Relaxed point defects in Y3IrO6 (R-3)

Each is one defect in a periodic cell, named by the atoms that it adds and removes. Nearby atoms may have rearranged, and its site needn't be the most stable one. Unless it was free, the lattice is the bulk crystal's, which may come from another functional.

Mg in place of one Ir atom (Ir5MgO36Y18, charge -1), relaxed in r2SCAN:
60
Lattice="4.8345 -8.3737 0 -4.8345 -8.3737 0 0 0 -9.9957" pbc="T T T"
O -1.191 -12.612 -9.32
O 1.848 -11.47 -9.32
O -0.659 -9.41 -9.321
O 3.077 -8.117 -8.92
O -3.736 -6.98 -8.921
O 0.655 -1.648 -8.922
Y 0.846 -7.818 -8.526
Y -2.364 -5.196 -8.525
Y 1.511 -3.73 -8.527
Ir -0.002 -11.163 -8.336
Y -0.844 -14.501 -8.117
Y 3.308 -10.225 -8.115
Y -2.469 -8.767 -8.116
O -1.1 -6.972 -7.758
O 1.752 -5.837 -7.759
O -0.658 -3.934 -7.758
O 0.673 -12.909 -7.35
O -1.852 -10.875 -7.351
O 1.171 -9.706 -7.349
Ir -0.002 -5.581 -6.682
O -0.678 -14.954 -6.003
O 3.619 -9.852 -6.003
O -2.946 -8.684 -6.004
O 0.654 -7.235 -5.619
O -1.762 -5.321 -5.618
O 1.104 -4.187 -5.619
Y 0.824 -13.419 -5.188
Y -2.368 -10.75 -5.188
Y 1.537 -9.321 -5.186
Mg 4.831 -8.376 -4.997
Y -1.542 -7.425 -4.808
Y 2.366 -5.994 -4.807
Y -0.829 -3.326 -4.808
O -1.108 -12.557 -4.375
O 1.757 -11.424 -4.377
O -0.657 -9.51 -4.376
O 2.943 -8.062 -3.993
O -3.621 -6.89 -3.992
O 0.674 -1.793 -3.992
Ir -0.002 -11.164 -3.312
O -1.174 -7.038 -2.646
O 1.848 -5.87 -2.645
O -0.676 -3.836 -2.646
O 0.654 -12.811 -2.237
O -1.756 -10.908 -2.235
O 1.097 -9.772 -2.238
Y 2.466 -7.977 -1.88
Y -3.312 -6.521 -1.88
Y 0.839 -2.244 -1.878
Ir -0.002 -5.581 -1.659
Y -1.515 -13.016 -1.468
Y 2.36 -11.548 -1.469
Y -0.85 -8.927 -1.47
O -0.658 -15.097 -1.073
O 3.733 -9.764 -1.074
O -3.08 -8.629 -1.074
O 0.656 -7.335 -0.675
O -1.852 -5.275 -0.675
O 1.188 -4.132 -0.675
Ir 4.833 -8.372 0.001

Mg in place of one Ir atom (Ir5MgO36Y18, charge +1), loosely relaxed in r2SCAN:
60
Lattice="4.8345 -8.3737 0 -4.8345 -8.3737 0 0 0 -9.9957" pbc="T T T"
O -1.203 -12.553 -9.418
O 1.846 -11.509 -9.277
O -0.662 -9.407 -9.341
O -3.673 -6.961 -9.038
O 0.684 -1.684 -9.01
O 3.098 -8.135 -8.879
Y 0.848 -7.839 -8.536
Y -2.32 -5.211 -8.456
Y 1.517 -3.751 -8.537
Y -0.829 -14.449 -8.417
Ir -0.018 -11.16 -8.352
Y 3.322 -10.252 -8.124
Y -2.463 -8.804 -8.119
O -0.604 -3.951 -7.76
O -1.075 -7.017 -7.685
O 1.891 -5.866 -7.631
O 0.576 -12.968 -7.395
O -1.864 -10.888 -7.36
O 1.17 -9.724 -7.347
Ir 0.057 -5.587 -6.669
O 3.627 -9.911 -6.004
O -2.941 -8.725 -5.983
O -1.766 -5.292 -5.692
O -0.215 -15.065 -5.564
O 0.683 -7.219 -5.578
O 1.14 -4.218 -5.579
Y 0.906 -13.117 -5.263
Y -2.345 -10.773 -5.178
Y 1.547 -9.312 -5.19
Mg -0.017 -0.281 -4.979
Y -1.495 -7.439 -4.933
Y 2.42 -6.009 -4.759
Y -0.781 -3.368 -4.758
O -1.091 -12.56 -4.358
O -0.638 -9.488 -4.358
O 0.781 -15.17 -4.332
O 1.825 -11.346 -4.287
O 2.95 -8.09 -3.987
O 0.694 -1.842 -3.956
Ir 0.007 -11.144 -3.292
O -1.409 -6.971 -2.755
O 1.795 -5.892 -2.694
O -0.713 -3.829 -2.605
O 0.66 -12.824 -2.252
O -1.764 -10.885 -2.252
O 1.056 -9.759 -2.191
Y 2.437 -7.991 -1.874
Y 0.823 -2.279 -1.827
Y -3.341 -6.451 -1.683
Ir -0.061 -5.594 -1.697
Y -1.554 -12.994 -1.562
Y -0.897 -8.875 -1.511
Y 2.332 -11.523 -1.434
O -3.136 -8.614 -1.139
O 3.703 -9.76 -1.041
O -0.736 -15.041 -0.933
O 0.612 -7.332 -0.696
O 1.165 -4.233 -0.688
O -1.838 -5.272 -0.621
Ir 4.824 -8.386 -0.005
